Relaxed structures: In0.0625Al0.9375N/Al0.1875Ga0.8125N on GaN(0001)

Each layer is strained to the substrate's lattice, and an alloy is one quasirandom cell.

A superlattice of the two layers (Al28Ga18In2N48), relaxed in r2SCAN:
96
Lattice="6.364 0 0 -3.182 5.5114 0 0 0 30.3206" pbc="T T T"
N 1.722 0.847 0.599
N 4.642 0.847 0.599
N 3.182 3.671 0.628
N 0 3.822 0.606
In 0 1.835 1.24
Al 3.182 1.831 1.226
Al -1.585 4.597 1.22
Al 1.585 4.597 1.22
N 3.182 1.835 3.144
N -1.59 4.596 3.14
N 1.589 4.596 3.14
N 0 1.838 3.364
Al 3.182 3.676 3.716
Al 1.607 0.909 3.773
Al 4.757 0.909 3.773
Al 0 3.695 3.771
N 3.182 3.675 5.613
N 1.604 0.911 5.661
N 4.76 0.911 5.661
N 0 3.69 5.659
Al 0 1.838 6.199
Al 3.182 1.846 6.211
Al -1.598 4.589 6.212
Al 1.598 4.589 6.212
N 0 1.838 8.116
N 3.182 1.853 8.093
N -1.604 4.585 8.093
N 1.604 4.585 8.093
Al 1.61 0.907 8.649
Al 4.754 0.907 8.649
Al 0 3.697 8.651
Al 3.182 3.675 8.693
N 1.719 0.844 10.525
N 4.645 0.844 10.525
N 0 3.822 10.529
N 3.182 3.675 10.609
In 0 1.835 11.181
Al 3.182 1.821 11.168
Al -1.579 4.601 11.172
Al 1.579 4.601 11.172
N 3.182 1.829 13.083
N -1.587 4.597 13.091
N 1.587 4.597 13.091
N 0 1.834 13.303
Al 1.611 0.911 13.721
Al 4.753 0.911 13.722
Al 0 3.693 13.714
Al 3.182 3.67 13.653
N 1.608 0.949 15.613
N 4.756 0.949 15.613
N 3.182 3.631 15.552
N 0 3.654 15.596
Al 0 1.836 16.153
Al 3.182 1.842 16.198
Ga -1.599 4.589 16.203
Ga 1.599 4.589 16.203
N 0 1.838 18.058
N 3.182 1.884 18.098
N -1.629 4.571 18.156
N 1.63 4.571 18.156
Ga 1.589 0.928 18.718
Ga 4.775 0.928 18.718
Ga 0 3.665 18.731
Al 3.182 3.668 18.742
N 3.182 3.671 20.642
N 1.59 0.921 20.679
N 4.774 0.921 20.679
N 0 3.67 20.69
Ga 0 1.834 21.312
Ga 3.182 1.839 21.299
Ga -1.595 4.592 21.296
Ga 1.596 4.592 21.296
N 0 1.833 23.269
N 3.182 1.833 23.258
N -1.591 4.596 23.264
N 1.591 4.596 23.264
Ga 1.592 0.921 23.9
Ga 4.772 0.921 23.9
Ga 0 3.672 23.888
Ga 3.182 3.67 23.877
N 3.182 3.631 25.828
N 1.591 0.958 25.876
N 4.773 0.958 25.876
N 0 3.633 25.853
Al 3.182 1.842 26.442
Ga -1.6 4.587 26.443
Ga 1.6 4.587 26.443
Al 0 1.835 26.454
N 3.182 1.891 28.341
N 0 1.838 28.363
N -1.636 4.568 28.397
N 1.636 4.568 28.397
Ga 1.613 0.914 28.973
Ga 4.751 0.914 28.973
Ga 0 3.694 28.983
Al 3.182 3.668 29.014

A superlattice of the two layers (Al27Ga20InN48), relaxed in r2SCAN:
96
Lattice="6.364 0 0 -3.182 5.5114 0 0 0 30.3206" pbc="T T T"
N 0 1.835 0.689
N 3.182 1.837 0.683
N -1.592 4.592 0.679
N 1.592 4.592 0.679
Al 1.59 0.918 1.239
Al 4.774 0.918 1.239
Al 0 3.673 1.237
Al 3.182 3.674 1.233
N 1.589 0.919 3.135
N 4.775 0.919 3.135
N 0 3.671 3.134
N 3.182 3.674 3.119
Al 0 1.837 3.712
Al 3.182 1.842 3.69
Al -1.596 4.589 3.69
Al 1.596 4.589 3.69
N 0 1.837 5.62
N 3.182 1.847 5.577
N -1.6 4.587 5.578
N 1.6 4.587 5.578
Al 1.613 0.905 6.145
Al 4.751 0.905 6.145
Al 0 3.699 6.145
Al 3.182 3.674 6.174
N 1.719 0.844 8.024
N 4.645 0.844 8.024
N 0 3.822 8.024
N 3.182 3.674 8.096
In 0 1.837 8.681
Al 3.182 1.824 8.666
Al -1.58 4.599 8.666
Al 1.58 4.599 8.666
N 3.182 1.833 10.586
N -1.587 4.595 10.586
N 1.587 4.595 10.586
N 0 1.837 10.809
Al 1.611 0.907 11.219
Al 4.753 0.907 11.219
Al 0 3.697 11.219
Al 3.182 3.674 11.162
N 1.609 0.909 13.108
N 4.755 0.909 13.108
N 0 3.695 13.108
N 3.182 3.675 13.067
Al 0 1.838 13.624
Al 3.182 1.843 13.67
Al -1.596 4.59 13.671
Al 1.596 4.59 13.671
N 0 1.838 15.524
N 3.182 1.883 15.564
N -1.63 4.571 15.565
N 1.63 4.571 15.565
Ga 1.589 0.92 16.17
Ga 4.775 0.92 16.17
Ga 0 3.673 16.172
Al 3.182 3.675 16.182
N 1.59 0.92 18.131
N 4.774 0.92 18.131
N 0 3.675 18.135
N 3.182 3.676 18.086
Ga 3.182 1.843 18.746
Ga 0 1.837 18.758
Ga -1.596 4.592 18.751
Ga 1.596 4.592 18.751
N 0 1.836 20.72
N 3.182 1.838 20.709
N -1.593 4.596 20.719
N 1.593 4.596 20.719
Ga 0 3.675 21.342
Ga 3.182 3.672 21.343
Ga 1.593 0.923 21.351
Ga 4.771 0.923 21.351
N 1.594 0.959 23.328
N 4.77 0.959 23.328
N 0 3.637 23.307
N 3.182 3.633 23.302
Al 0 1.835 23.896
Al 3.182 1.839 23.908
Ga -1.594 4.592 23.91
Ga 1.594 4.592 23.91
N 0 1.836 25.793
N 3.182 1.879 25.815
N -1.626 4.572 25.873
N 1.626 4.572 25.873
Ga 1.592 0.925 26.447
Ga 4.772 0.925 26.447
Ga 0 3.667 26.456
Al 3.182 3.667 26.457
N 1.591 0.92 28.41
N 4.773 0.92 28.41
N 0 3.67 28.416
N 3.182 3.669 28.362
Ga 0 1.835 29.042
Ga 3.182 1.841 29.034
Ga -1.597 4.589 29.027
Ga 1.597 4.589 29.027
